Relaxed structures: Pna21 MgGeN2(100) on P63mc ZnO(10-10)

1 cell of MgGeN2(100) on 2 of ZnO(10-10), with [001] along [0001]; the film is strained by +0.8% and −2.0% in the plane and +0.7% along its normal. The learned potential PET-MAD placed the film on the substrate, for up to three pairs of terminations. DFT then relaxed up to 6 Å on each side of the interface, with the rest of the substrate held and the rest of the film rigid, and the same atoms of each slab alone.

The interface (14 Ge, 14 Mg, 28 N, 32 O and 32 Zn atoms), relaxed in r2SCAN+rVV10:
120
Lattice="0 5.2019 0 -6.4641 0 0 0 0 53.76" pbc="T T F"
O -4.851 3.217 6.915
O -1.619 3.217 6.915
Zn -4.855 5.027 7.239
Zn -1.623 5.027 7.239
Zn -3.235 2.608 7.717
Zn -0.003 2.608 7.717
O -3.239 0.644 7.844
O -0.007 0.644 7.844
O -3.233 3.235 9.674
O -0.001 3.235 9.674
Zn -3.233 5.194 9.746
Zn -0.002 5.194 9.746
O -4.849 0.644 10.623
O -1.617 0.644 10.623
Zn -4.849 2.624 10.591
Zn -1.617 2.624 10.591
Zn -4.848 0.002 12.477
Zn -1.616 0.002 12.477
O -4.848 3.228 12.477
O -1.616 3.228 12.477
O -3.232 0.627 13.41
O 0 0.627 13.41
Zn -3.232 2.603 13.41
Zn 0 2.603 13.41
Zn -3.232 0.002 15.276
Zn 0 0.002 15.276
O -3.232 3.228 15.276
O 0 3.228 15.276
O -4.848 0.627 16.209
O -1.616 0.627 16.209
Zn -4.848 2.603 16.209
Zn -1.616 2.603 16.209
Zn -4.848 0.002 18.075
Zn -1.616 0.002 18.075
O -4.848 3.228 18.075
O -1.616 3.228 18.075
O -3.232 0.627 19.008
O 0 0.627 19.008
Zn -3.232 2.603 19.008
Zn 0 2.603 19.008
Zn -3.232 0.002 20.874
Zn 0 0.002 20.874
O -3.232 3.228 20.874
O 0 3.228 20.874
O -4.848 0.627 21.807
O -1.616 0.627 21.807
Zn -4.848 2.603 21.807
Zn -1.616 2.603 21.807
Zn -4.844 0.004 23.68
O -4.854 3.23 23.667
O -1.611 3.225 23.655
Zn -1.619 5.192 23.661
O -3.216 0.622 24.612
O -0.014 0.625 24.597
Zn -3.228 2.598 24.58
Zn -0.005 2.601 24.604
O -3.202 3.233 26.414
Zn -6.453 5.192 26.445
O -0.034 3.224 26.455
Zn -3.24 5.199 26.474
O -4.859 0.653 27.312
Zn -4.836 2.647 27.42
Zn -1.633 2.702 27.47
O -1.58 0.624 27.563
Mg -4.889 0.094 29.2
N -4.798 3.254 29.249
Ge -1.673 0.079 29.346
N -1.76 3.428 29.318
N -3.165 0.836 30.052
Ge -3.313 2.705 30.117
N -0.162 0.636 30.242
Mg -0.019 2.728 30.195
N -3.337 3.234 31.915
Mg -3.25 0.126 31.995
Ge -0.032 0.096 32.048
N -6.379 3.445 32.133
N -4.989 0.845 32.795
Ge -4.854 2.706 32.87
N -1.524 0.642 33.028
Mg -1.643 2.729 32.96
Mg -4.882 0.134 34.74
N -4.75 3.232 34.657
Ge -1.632 0.105 34.816
N -1.76 3.454 34.881
N -3.145 0.843 35.572
Ge -3.259 2.702 35.641
Mg -0.013 2.739 35.704
N -0.133 0.645 35.791
N -3.366 3.246 37.425
Mg -3.244 0.138 37.512
Ge -0.027 0.102 37.576
N -6.378 3.445 37.644
N -4.99 0.854 38.336
Ge -4.864 2.705 38.4
Mg -1.651 2.737 38.477
N -1.518 0.632 38.558
N -4.75 3.232 40.188
Mg -4.882 0.134 40.27
Ge -1.632 0.105 40.346
N -1.76 3.454 40.412
N -3.145 0.843 41.102
Ge -3.259 2.702 41.172
Mg -0.013 2.739 41.235
N -0.133 0.645 41.322
N -3.371 3.24 42.964
Mg -3.245 0.134 43.051
Ge -0.043 0.125 43.115
N -6.372 3.463 43.158
N -4.985 0.846 43.866
Ge -4.888 2.689 43.889
Mg -1.614 2.733 43.954
N -1.539 0.629 44.084
N -4.768 3.256 45.722
Mg -4.911 0.129 45.875
Ge -1.528 0.16 45.953
N -1.703 3.47 45.974
Ge -3.204 2.579 46.31
N -3.144 0.852 46.56
Mg -0.004 2.628 46.758
N -0.086 0.646 46.852

The strained slab of Pna21 MgGeN2(100) alone (14 Ge, 14 Mg and 28 N atoms), relaxed in r2SCAN+rVV10:
56
Lattice="0 5.2019 0 -6.4641 0 0 0 0 32" pbc="T T F"
N -4.81 3.246 7.137
Mg -4.893 0.026 7.229
N -1.744 3.447 7.449
Ge -1.688 5.181 7.658
N -3.193 0.862 8.017
Ge -3.367 2.755 8.033
Mg -6.444 2.726 8.116
N -0.126 0.656 8.273
N -3.35 3.218 9.908
Mg -3.271 0.115 10.028
Ge -0.007 0.075 10.096
N -6.373 3.433 10.131
N -4.981 0.844 10.824
Ge -4.846 2.709 10.87
Mg -1.648 2.728 10.939
N -1.521 0.632 11.03
Mg -4.881 0.126 12.749
N -4.749 3.224 12.666
Ge -1.631 0.097 12.825
N -1.759 3.447 12.89
N -3.144 0.836 13.581
Ge -3.258 2.694 13.65
Mg -0.012 2.731 13.713
N -0.132 0.637 13.8
N -3.365 3.239 15.434
Mg -3.243 0.13 15.521
Ge -0.026 0.094 15.585
N -6.377 3.437 15.653
N -4.989 0.846 16.345
Ge -4.863 2.697 16.409
Mg -1.65 2.729 16.486
N -1.517 0.624 16.567
N -4.749 3.224 18.197
Mg -4.881 0.126 18.279
Ge -1.631 0.097 18.355
N -1.759 3.447 18.421
N -3.144 0.836 19.111
Ge -3.258 2.694 19.181
Mg -0.012 2.731 19.244
N -0.132 0.637 19.331
N -3.37 3.233 20.973
Mg -3.244 0.126 21.06
Ge -0.042 0.117 21.124
N -6.371 3.455 21.168
N -4.984 0.838 21.875
Ge -4.888 2.682 21.899
Mg -1.613 2.726 21.963
N -1.538 0.621 22.093
N -4.767 3.248 23.731
Mg -4.91 0.121 23.884
Ge -1.527 0.152 23.962
N -1.702 3.462 23.983
Ge -3.203 2.571 24.319
N -3.143 0.844 24.569
Mg -0.003 2.621 24.767
N -0.085 0.638 24.861
